Relaxed structures from a DFT study of an O vacancy near the interface of Al2O3 on Ga-terminated GaAs(001)

They can include metastable forms and reference structures, such as a clean host or a free molecule. Learned potentials proposed many of the starting structures, and made any amorphous part.

A reaction's end (Al56As48Ga56H4O94, charge +2), relaxed in r2SCAN:
258
Lattice="11.3358 0 0 0 11.3358 0 -0.0466 0.1965 31.2178" pbc="T T T"
O 1.761 4.105 0.248
Ga 8.647 8.687 0.174
Ga 8.152 2.729 0.274
Ga 5.774 5.475 0.346
Ga 2.557 8.808 0.255
Ga 0.108 11.237 0.329
Ga 5.254 0.46 0.511
Ga 2.852 2.899 1.001
As 9.802 4.273 1.395
As 1.248 7.131 1.486
As 7.045 7.244 1.489
As 4.088 10.04 1.718
As 9.879 10.037 1.754
As 1.322 1.32 1.915
As 6.958 1.439 1.887
As 4.361 4.42 1.988
Ga 8.44 5.715 2.924
Ga 11.202 2.938 3.002
Ga 5.59 8.579 3.01
Ga 2.676 5.819 3.054
Ga 11.28 8.507 3.062
Ga 8.432 11.351 3.211
Ga 2.764 11.328 3.303
Ga 5.692 2.935 3.351
As 9.833 1.53 4.519
As 1.31 4.315 4.46
As 9.833 7.092 4.454
As 4.148 7.199 4.476
As 6.982 9.924 4.541
As 4.188 1.475 4.626
As 7.125 4.404 4.584
As 1.308 9.897 4.591
Ga 11.242 0.062 5.918
Ga 2.72 2.912 5.943
Ga 11.245 5.706 5.908
Ga 5.572 5.767 5.9
Ga 8.424 8.497 5.913
Ga 5.607 0.037 5.989
Ga 8.462 2.916 5.982
Ga 2.767 8.545 5.982
As 4.173 4.327 7.331
As 9.834 9.954 7.323
As 1.323 1.46 7.362
As 7.028 1.482 7.371
As 9.865 4.307 7.398
As 1.332 7.11 7.354
As 6.99 7.129 7.37
As 4.176 9.965 7.396
Ga 11.252 8.542 8.749
Ga 8.444 11.373 8.749
Ga 5.576 2.893 8.753
Ga 11.253 2.862 8.791
Ga 2.763 5.722 8.762
Ga 8.398 5.695 8.779
Ga 5.595 8.552 8.794
Ga 2.746 11.38 8.783
As 9.84 1.424 10.217
As 4.181 1.46 10.184
As 1.353 4.29 10.162
As 6.976 4.286 10.224
As 4.159 7.145 10.211
As 9.817 7.131 10.173
As 1.34 9.932 10.205
As 7.037 9.975 10.181
Ga 11.256 5.705 11.534
Ga 8.381 2.819 11.609
Ga 2.749 2.876 11.562
Ga 5.563 5.737 11.625
Ga 8.414 8.539 11.599
Ga 11.266 11.333 11.62
Ga 5.621 11.377 11.577
Ga 2.756 8.544 11.662
As 9.859 4.261 12.926
As 1.383 1.429 12.991
As 4.103 4.311 13.004
As 1.304 7.067 13.04
As 4.249 9.977 13.041
As 6.971 1.411 13.095
As 6.957 7.198 13.052
As 9.86 9.887 13.064
Ga 11.246 2.821 14.325
Ga 8.456 5.724 14.251
Ga 2.922 0.146 14.408
Ga 5.503 2.923 14.396
Ga 2.671 5.646 14.484
Ga 11.308 8.496 14.493
Ga 8.386 11.226 14.454
Ga 5.511 8.541 14.593
As 6.994 4.394 15.633
As 9.83 1.387 15.731
As 1.553 9.982 15.746
As 1.23 4.128 15.902
As 9.818 6.976 15.875
As 3.952 7.116 15.937
As 4.141 1.645 16
As 7.05 9.919 16.094
Ga 0.206 0.216 16.948
Ga 8.344 2.882 16.887
Ga 5.596 5.754 17.078
Ga 5.858 0.43 17.222
Ga 10.826 5.175 17.22
Ga 8.165 7.998 17.325
Ga 2.368 2.704 17.565
Ga 2.837 8.837 17.554
O 7.103 1.859 17.949
O 9.475 3.954 17.953
O 6.654 7.096 17.972
H 5.008 4.67 18.112
H 0.972 7.911 18.125
O 1.277 1.244 18.177
O 11.17 10.433 18.41
O 4.368 8.467 18.629
O 4.8 11.271 18.676
Al 11.03 8.759 18.815
O 9.391 8.035 18.867
O 2.765 3.902 18.991
O 0.016 5.233 19.009
O 2.368 10.028 19.196
H 1.783 7.321 19.452
Al 5.833 7.639 19.532
Al 1.13 11.317 19.531
Al 7.369 2.3 19.647
Al 10.107 3.921 19.647
Al 4.056 9.778 19.82
Al 4.351 4.128 19.999
Al 5.1 0.821 20.114
O 9.078 2.368 20.08
O 6.461 3.806 20.056
Al 1.386 4.69 20.104
O 4.896 6.078 20.191
O 0.322 3.159 20.337
O 1.889 6.769 20.253
O 6.812 0.766 20.376
O 7.338 6.923 20.424
O 6.074 9.333 20.426
Al 8.862 7.73 20.586
O -0.029 8.658 20.587
O 4.324 2.312 20.681
O 10.86 11.36 20.714
O 9.079 4.901 20.812
Al 7.273 5.211 20.831
O 1.851 0.892 20.991
Al 3.519 6.724 21.111
O 8.73 9.398 21.134
Al 9.69 1.223 21.244
O 3.016 4.784 21.238
O 3.857 8.465 21.161
Al 7.302 10.505 21.22
O 4.235 11.058 21.192
Al 0.457 7.13 21.465
O 0.366 5.334 21.619
Al 10.389 9.899 21.59
Al 0.875 2.188 21.664
Al 3.353 1.262 21.861
O 9.905 7.126 22.012
O 8.541 0.323 22.156
Al 5.017 9.285 22.298
Al 10.016 5.246 22.381
O 10.707 1.908 22.546
O 6.768 5.224 22.525
O 2.177 2.761 22.765
O 6.46 10.351 22.841
O 3.532 6.597 22.936
Al 2.967 4.523 23.027
O 1.031 7.705 23.031
O 6.044 7.885 23.036
O 6.662 2.131 23.251
O 9.013 3.868 23.273
O 10.769 9.751 23.297
Al 5.403 6.199 23.357
O 3.985 0.877 23.466
Al 7.224 3.809 23.52
O 4.622 4.412 23.599
O 3.72 9.423 23.61
Al 7.667 0.366 23.742
Al 2.616 7.963 23.845
Al 10.623 7.622 23.874
Al 9.831 2.471 23.984
O 10.643 5.821 24.002
Al 7.153 8.859 24.105
O 1.481 0.716 24.25
Al 5.343 1.621 24.294
O 2.026 4.451 24.547
O 8.274 10.195 24.518
Al 0.378 10.69 24.48
Al 3.08 10.919 24.468
Al 1.544 2.595 24.624
O 8.786 7.815 24.664
O 8.765 1.401 24.816
O 11.156 3.1 24.919
O 1.762 9.697 25.013
O 5.291 6.305 25.094
O 6.436 0.498 25.2
O 6.812 4.237 25.154
Al 5.005 4.469 25.423
Al 10.854 4.811 25.403
O 4.675 2.665 25.514
O 2.301 7.196 25.489
Al 9.475 9.407 25.525
O 11.015 8.198 25.573
O 6.123 8.971 25.624
O 10.608 10.795 25.831
O 3.992 11.418 25.935
Al 2.23 5.469 26.037
O 9.375 5.15 26.311
Al 1.32 8.485 26.264
Al 7.8 1.15 26.424
O 2.021 2.316 26.373
Al 5.848 7.353 26.363
Al 5.652 10.537 26.395
Al 8.948 7.102 26.523
Al 3.704 1.751 26.62
O 3.741 4.867 26.637
Al 7.598 4.577 26.73
O 0.609 5.236 26.729
O 7.328 6.516 26.822
O 7.917 2.786 27.018
O 8.853 8.91 27.092
O 4.603 7.244 27.591
Al 10.546 11.109 27.567
O 6.702 11.488 27.603
O 9.087 0.707 27.788
Al 0.857 2.313 27.788
O 6.023 4.532 27.777
O 2.084 9.032 27.768
O 4.813 9.848 27.851
O 0.708 0.567 28.028
O 10.661 3.174 27.979
O 9.945 6.925 27.996
Al 10.382 5.178 28.114
O 4.339 1.672 28.234
Al 4.476 5.548 28.266
Al 9.001 2.648 28.421
Al 3.735 8.538 28.408
O 11.001 9.701 28.497
O 8.589 4.52 28.711
Al 9.645 8.556 28.783
Al 4.786 11.301 28.811
Al 1.413 10.355 28.944
O 2.952 5.447 29.046
O 1.861 2.858 29.121
Al 7.672 11.452 29.233
Al 6.911 4.835 29.291
O 2.999 11.299 29.32
Al 3.122 1.729 29.558
O 0.065 5.333 29.598
O 5.624 5.987 29.742
O 8.419 9.84 29.711
Al 1.696 4.599 29.795
O 8.267 1.846 29.868
O 3.514 8.5 30.084
O 5.994 11.44 30.091
H 10.755 0.929 30.398
O 9.769 7.721 30.473
O 1.15 10.12 30.716
O 6.894 4.208 30.925
O 3.939 1.972 31.071
Ga 10.836 6.255 31.16

A reaction's end (Al56As48Ga56H4O94, charge +2), relaxed in r2SCAN:
258
Lattice="11.3358 0 0 0 11.3358 0 -0.0466 0.1965 31.2178" pbc="T T T"
Ga 8.653 8.689 0.173
Ga 8.16 2.728 0.271
O 1.758 4.095 0.253
Ga 5.784 5.473 0.346
Ga 2.566 8.808 0.258
Ga 0.116 11.235 0.333
Ga 5.261 0.461 0.513
Ga 2.858 2.897 1.006
As 9.81 4.271 1.394
As 1.256 7.128 1.486
As 7.054 7.242 1.489
As 4.097 10.039 1.721
As 9.886 10.035 1.757
As 1.331 1.316 1.92
As 6.967 1.439 1.887
As 4.369 4.418 1.987
Ga 8.448 5.713 2.923
Ga 11.21 2.936 3.001
Ga 5.599 8.576 3.01
Ga 2.684 5.817 3.054
Ga 11.288 8.504 3.062
Ga 8.44 11.35 3.212
Ga 2.773 11.325 3.307
Ga 5.7 2.934 3.351
As 9.842 1.528 4.521
As 1.32 4.311 4.46
As 9.842 7.088 4.455
As 4.157 7.196 4.477
As 6.991 9.921 4.541
As 4.199 1.473 4.628
As 7.135 4.401 4.586
As 1.317 9.892 4.594
Ga 11.25 0.059 5.919
Ga 2.729 2.908 5.943
Ga 11.254 5.701 5.907
Ga 5.582 5.764 5.901
Ga 8.434 8.493 5.912
Ga 8.472 2.913 5.985
Ga 2.776 8.541 5.985
Ga 5.616 11.369 5.99
As 4.183 4.322 7.332
As 9.843 9.949 7.324
As 1.334 1.455 7.364
As 7.038 1.477 7.372
As 9.877 4.303 7.402
As 1.34 7.102 7.354
As 7.001 7.126 7.372
As 4.187 9.961 7.398
Ga 11.26 8.534 8.747
Ga 8.452 11.366 8.75
Ga 5.585 2.886 8.753
Ga 11.266 2.857 8.794
Ga 2.772 5.715 8.762
Ga 8.409 5.691 8.78
Ga 5.606 8.548 8.797
Ga 2.756 11.375 8.784
As 9.851 1.416 10.215
As 4.193 1.453 10.187
As 1.369 4.282 10.169
As 6.987 4.28 10.222
As 4.167 7.139 10.21
As 9.825 7.128 10.178
As 1.35 9.92 10.201
As 7.047 9.97 10.187
Ga 11.27 5.702 11.531
Ga 8.389 2.81 11.604
Ga 2.767 2.866 11.572
Ga 5.569 5.728 11.62
Ga 8.42 8.534 11.609
Ga 11.272 11.316 11.611
Ga 5.629 11.371 11.586
Ga 2.769 8.539 11.664
As 9.869 4.254 12.916
As 1.399 1.397 12.98
As 4.13 4.3 13.014
As 1.317 7.062 13.039
As 6.983 1.408 13.101
As 6.948 7.193 13.054
As 9.868 9.886 13.072
As 4.259 9.97 13.051
Ga 8.454 5.715 14.229
Ga 11.255 2.788 14.288
Ga 2.931 0.128 14.428
Ga 5.533 2.92 14.421
Ga 2.696 5.648 14.477
Ga -0.002 8.504 14.492
Ga 8.389 11.224 14.465
Ga 5.505 8.531 14.615
As 9.846 1.389 15.736
As 7.03 4.399 15.665
As 1.267 4.073 15.849
As 9.803 6.982 15.839
As 1.578 9.956 15.776
As 4.156 1.642 16.011
As 3.945 7.107 15.965
As 7.061 9.911 16.107
Ga 0.23 0.215 16.937
Ga 8.377 2.877 16.921
Ga 10.816 5.119 17.047
Ga 5.606 5.762 17.095
Ga 5.849 0.408 17.242
Ga 8.181 7.995 17.344
Ga 2.395 2.712 17.585
Ga 2.774 8.761 17.649
O 7.125 1.861 17.967
O 9.597 3.968 17.998
O 6.657 7.113 17.983
H 0.896 7.942 18.048
H 5.052 4.676 18.123
O 1.288 1.255 18.165
O 11.153 10.475 18.418
H 0.632 6.423 18.657
O 4.357 8.466 18.662
O 4.785 11.265 18.69
O 0.303 5.508 18.755
Al 11.041 8.802 18.836
O 9.412 8.039 18.871
O 2.821 3.92 18.983
O 2.333 10.026 19.222
Al 1.123 11.343 19.531
Al 5.833 7.655 19.55
Al 7.325 2.275 19.676
Al 10.003 3.813 19.721
Al 4.013 9.763 19.858
Al 4.378 4.105 20.033
Al 5.072 0.793 20.142
O 9.05 2.313 20.091
O 6.455 3.801 20.07
Al 1.502 4.843 20.11
O 0.332 3.303 20.195
O 4.936 6.08 20.227
O 1.923 6.71 20.296
O 6.787 0.75 20.4
O 7.354 6.951 20.422
O 6.068 9.342 20.453
Al 8.882 7.745 20.6
O -0.032 8.655 20.598
O 4.337 2.301 20.697
O 10.872 11.338 20.739
O 9.059 4.909 20.782
Al 7.227 5.246 20.824
O 1.824 1 20.934
Al 3.498 6.738 21.08
O 8.737 9.417 21.133
O 3.861 8.473 21.197
Al 7.298 10.498 21.24
O 4.173 11.06 21.209
Al 9.698 1.182 21.262
O 3.078 4.713 21.262
Al 0.585 7.139 21.426
Al 0.878 2.338 21.573
O 0.31 5.341 21.572
Al 10.403 9.874 21.608
Al 3.313 1.292 21.872
O 9.882 7.146 22.033
O 8.54 0.327 22.176
Al 5.026 9.278 22.323
Al 10.002 5.295 22.376
O 10.71 2.017 22.458
O 6.764 5.242 22.524
O 2.164 2.779 22.754
O 3.548 6.575 22.936
O 6.456 10.363 22.856
Al 3.01 4.535 23.046
O 1.052 7.712 23.033
O 6.056 7.89 23.056
O 6.663 2.146 23.252
O 9 3.904 23.259
O 10.771 9.743 23.316
Al 5.404 6.206 23.368
O 3.973 0.901 23.473
Al 7.213 3.827 23.521
O 4.655 4.401 23.63
O 3.731 9.42 23.636
Al 7.665 0.372 23.754
Al 2.639 7.946 23.842
Al 9.83 2.503 23.945
Al 10.644 7.632 23.853
O 10.661 5.831 23.998
Al 7.167 8.856 24.129
O 1.474 0.72 24.237
Al 5.343 1.637 24.296
O 2.043 4.452 24.548
O 8.278 10.204 24.531
Al 0.385 10.692 24.493
Al 3.085 10.923 24.476
Al 1.542 2.595 24.607
O 8.785 7.821 24.676
O 8.784 1.419 24.795
O 11.158 3.111 24.892
O 1.768 9.715 25.036
O 5.298 6.312 25.109
O 6.444 0.514 25.202
O 6.833 4.252 25.162
Al 10.865 4.819 25.394
O 4.698 2.67 25.538
Al 5.029 4.474 25.455
O 2.312 7.198 25.49
Al 9.486 9.407 25.527
O 11.023 8.199 25.569
O 6.133 8.977 25.641
O 10.611 10.8 25.837
O 4.002 11.425 25.937
Al 2.24 5.469 26.035
O 9.39 5.157 26.309
Al 1.329 8.485 26.264
Al 7.815 1.156 26.418
O 2.023 2.315 26.362
Al 5.86 7.358 26.377
Al 5.66 10.547 26.4
Al 8.962 7.108 26.522
Al 3.708 1.755 26.623
Al 7.619 4.584 26.736
O 3.745 4.871 26.651
O 0.619 5.233 26.726
O 7.342 6.523 26.836
O 7.928 2.79 27.015
O 8.867 8.915 27.098
O 4.611 7.248 27.601
Al 10.554 11.112 27.571
O 6.718 11.491 27.6
O 9.099 0.716 27.787
Al 0.864 2.315 27.782
O 6.027 4.537 27.77
O 2.087 9.028 27.776
O 4.816 9.855 27.855
O 0.717 0.569 28.03
O 10.67 3.177 27.975
O 9.962 6.928 27.995
Al 10.397 5.18 28.106
O 4.337 1.669 28.239
Al 4.479 5.552 28.274
Al 9.011 2.647 28.417
Al 3.741 8.542 28.412
O 11.007 9.706 28.505
O 8.594 4.523 28.702
Al 9.654 8.557 28.782
Al 4.781 11.301 28.821
Al 1.416 10.353 28.948
O 1.866 2.861 29.118
O 2.963 5.448 29.068
Al 7.676 11.454 29.231
Al 6.917 4.836 29.285
O 2.999 11.299 29.332
Al 3.122 1.731 29.562
O 0.072 5.333 29.598
O 5.634 5.987 29.743
O 8.424 9.843 29.714
Al 1.701 4.596 29.8
O 8.274 1.848 29.867
O 3.528 8.506 30.09
O 5.998 11.443 30.091
H 10.765 0.932 30.404
O 9.774 7.721 30.474
O 1.154 10.116 30.722
O 6.904 4.208 30.921
O 3.943 1.971 31.074
Ga 10.842 6.255 31.158

A reaction's end (Al56As48Ga56H4O94, charge +2), relaxed in r2SCAN:
258
Lattice="11.3358 0 0 0 11.3358 0 -0.0466 0.1965 31.2178" pbc="T T T"
Ga 8.665 8.689 0.173
Ga 8.164 2.732 0.271
O 1.754 4.104 0.265
Ga 5.789 5.491 0.335
Ga 2.571 8.814 0.254
Ga 0.125 11.249 0.32
Ga 5.271 0.467 0.511
Ga 2.867 2.904 0.998
As 9.81 4.287 1.393
As 1.255 7.146 1.486
As 7.055 7.262 1.487
As 4.097 10.054 1.718
As 9.889 10.057 1.748
As 1.331 1.334 1.915
As 6.965 1.458 1.891
As 4.368 4.442 1.974
Ga 8.451 5.739 2.914
Ga 11.217 2.965 2.99
Ga 2.688 5.842 3.042
Ga 5.604 8.602 3.003
Ga 11.29 8.533 3.053
Ga 8.446 0.04 3.203
Ga 5.701 2.967 3.339
Ga 2.776 11.35 3.297
As 9.839 7.126 4.447
As 9.842 1.565 4.51
As 1.319 4.349 4.454
As 4.156 7.23 4.468
As 6.99 9.957 4.536
As 4.195 1.511 4.617
As 7.131 4.439 4.575
As 1.313 9.928 4.586
Ga 11.252 0.104 5.904
Ga 2.729 2.952 5.931
Ga 5.583 5.807 5.887
Ga 11.257 5.75 5.895
Ga 8.434 8.535 5.902
Ga 5.617 0.079 5.976
Ga 8.47 2.957 5.967
Ga 2.777 8.584 5.969
As 4.18 4.374 7.319
As 1.338 7.162 7.347
As 9.84 10.005 7.311
As 1.328 1.507 7.353
As 7.032 1.532 7.359
As 9.87 4.357 7.382
As 6.995 7.175 7.361
As 4.179 10.014 7.384
Ga 8.449 0.092 8.73
Ga 5.583 2.948 8.739
Ga 2.773 5.775 8.743
Ga 11.265 8.611 8.736
Ga 2.755 0.1 8.768
Ga 11.256 2.918 8.77
Ga 8.411 5.75 8.762
Ga 5.599 8.605 8.776
As 1.355 4.351 10.139
As 4.181 1.523 10.172
As 9.84 1.488 10.2
As 6.991 4.342 10.208
As 4.16 7.205 10.197
As 9.823 7.205 10.152
As 1.343 10.009 10.207
As 7.034 10.039 10.161
Ga 2.744 2.943 11.542
Ga 11.272 5.787 11.498
Ga 5.624 0.109 11.559
Ga 11.27 0.093 11.615
Ga 8.382 2.87 11.598
Ga 5.581 5.802 11.593
Ga 2.761 8.612 11.646
Ga 8.42 8.618 11.573
As 9.869 4.346 12.88
As 1.368 1.539 13.013
As 4.119 4.373 12.96
As 1.301 7.146 13.027
As 6.966 7.274 13.017
As 9.851 9.988 13.044
As 4.25 10.05 13.026
As 6.968 1.469 13.096
Ga 8.45 5.772 14.198
Ga 11.257 3.001 14.343
Ga 2.935 0.24 14.379
Ga 5.476 2.972 14.379
Ga 2.718 5.729 14.423
Ga 11.268 8.576 14.455
Ga 8.382 11.296 14.475
Ga 5.559 8.638 14.561
As 6.96 4.479 15.555
As 9.792 1.568 15.719
As 1.554 10.041 15.72
As 9.763 7.07 15.819
As 1.326 4.274 15.925
As 4.011 7.193 15.869
As 4.128 1.672 16
As 7.062 9.959 16.113
Ga 0.258 0.47 16.804
Ga 8.187 2.964 16.889
Ga 5.597 5.8 17.067
Ga 5.828 0.433 17.245
Ga 11.246 5.746 17.226
Ga 8.135 8.004 17.377
Ga 3 8.847 17.517
Ga 2.415 2.756 17.602
H 0.616 9.862 17.629
O 7.009 1.809 17.876
H 0.619 7.528 17.938
H 4.978 4.702 17.997
O 6.646 7.096 17.999
O 1.252 1.226 18.197
O 11.261 10.148 18.277
O 8.712 3.745 18.442
O 4.46 8.532 18.598
O 4.792 11.31 18.709
O 11.21 5.098 18.926
O 9.324 7.915 18.93
Al 10.99 8.475 18.901
O 2.804 3.909 19.001
O 2.388 10.017 19.158
Al 7.533 2.438 19.504
Al 5.806 7.62 19.583
Al 1.186 11.307 19.583
Al 10.012 3.875 19.693
Al 4.1 9.805 19.825
Al 5.2 0.855 20.148
O 6.38 3.787 20.067
Al 4.364 4.089 20.094
Al 1.373 4.768 20.13
O 4.843 6.056 20.16
O 6.917 0.794 20.324
O 9.14 2.306 20.273
O 0.345 3.174 20.325
O 1.837 6.634 20.264
O 6.092 9.342 20.437
O 7.268 6.892 20.474
O -0.024 8.571 20.615
O 10.873 11.238 20.6
O 4.326 2.284 20.723
Al 8.803 7.653 20.68
Al 7.234 5.168 20.836
O 9.039 4.916 20.868
O 1.851 0.887 21.013
Al 3.43 6.706 21.048
O 3.893 8.443 21.114
O 8.731 9.355 21.123
Al 7.333 10.519 21.211
O 4.275 11.061 21.192
Al 9.763 1.112 21.297
O 3.034 4.686 21.279
Al 0.555 7.053 21.463
O 0.293 5.275 21.649
Al 10.395 9.815 21.587
Al 0.912 2.242 21.666
Al 3.376 1.229 21.875
O 9.871 7.113 22.085
O 8.603 0.234 22.197
Al 5.045 9.257 22.285
Al 9.983 5.23 22.422
O 6.76 5.18 22.54
O 10.787 1.807 22.575
O 2.199 2.723 22.808
O 6.481 10.338 22.842
O 3.541 6.577 22.911
Al 2.98 4.491 23.048
O 6.062 7.862 23.039
O 1.039 7.66 23.051
O 6.685 2.084 23.266
O 9.033 3.812 23.293
Al 5.392 6.176 23.347
O 10.802 9.745 23.286
O 4.006 0.837 23.48
Al 7.241 3.766 23.527
O 4.627 4.385 23.62
O 3.733 9.391 23.593
Al 7.686 0.321 23.755
Al 2.633 7.924 23.843
Al 10.636 7.573 23.875
Al 9.863 2.415 23.983
O 10.643 5.781 24.04
Al 7.167 8.826 24.117
O 1.518 0.679 24.292
Al 5.363 1.582 24.305
O 8.288 10.155 24.539
Al 0.403 10.661 24.485
Al 3.102 10.882 24.477
Al 1.563 2.555 24.639
O 2.03 4.424 24.564
O 8.791 7.779 24.695
O 8.786 1.362 24.829
O 11.172 3.054 24.938
O 1.785 9.658 25.014
O 5.303 6.281 25.092
O 6.456 0.465 25.22
O 6.825 4.203 25.162
Al 5.017 4.441 25.422
Al 10.868 4.763 25.423
O 4.694 2.632 25.521
O 2.32 7.164 25.498
Al 9.496 9.371 25.538
O 11.03 8.173 25.574
O 6.132 8.942 25.634
O 10.629 10.764 25.838
Al 2.244 5.439 26.044
O 4.012 11.382 25.951
O 9.389 5.114 26.337
Al 1.339 8.454 26.264
Al 7.817 1.126 26.431
O 2.044 2.296 26.393
Al 5.856 7.323 26.364
Al 5.67 10.507 26.405
Al 8.956 7.073 26.531
Al 3.723 1.72 26.625
O 3.76 4.841 26.649
Al 7.608 4.547 26.731
O 0.625 5.202 26.749
O 7.336 6.485 26.835
O 7.935 2.761 27.033
O 8.868 8.888 27.109
O 4.611 7.219 27.594
Al 10.562 11.086 27.57
O 6.708 11.472 27.623
O 9.099 0.68 27.805
Al 0.876 2.293 27.798
O 6.044 4.504 27.797
O 2.1 9.011 27.772
O 4.838 9.821 27.87
O 0.723 0.546 28.035
O 10.68 3.149 27.995
O 9.957 6.902 28.006
Al 10.4 5.156 28.12
O 4.36 1.657 28.24
Al 4.5 5.522 28.269
Al 9.02 2.632 28.434
Al 3.752 8.517 28.415
O 11.018 9.683 28.508
O 8.618 4.496 28.742
Al 9.663 8.537 28.783
Al 4.821 11.289 28.809
Al 1.433 10.341 28.94
O 1.872 2.835 29.142
O 2.999 5.403 29.086
Al 7.694 11.441 29.239
Al 6.94 4.835 29.296
O 3.026 11.281 29.325
Al 3.144 1.712 29.558
O 0.089 5.326 29.602
O 5.665 6.003 29.736
O 8.434 9.83 29.72
Al 1.713 4.578 29.806
O 8.286 1.834 29.884
O 3.521 8.475 30.093
O 6.014 11.434 30.105
H 10.773 0.947 30.396
O 9.785 7.715 30.482
O 1.166 10.128 30.719
O 6.904 4.213 30.935
O 3.952 1.971 31.077
Ga 10.856 6.251 31.155
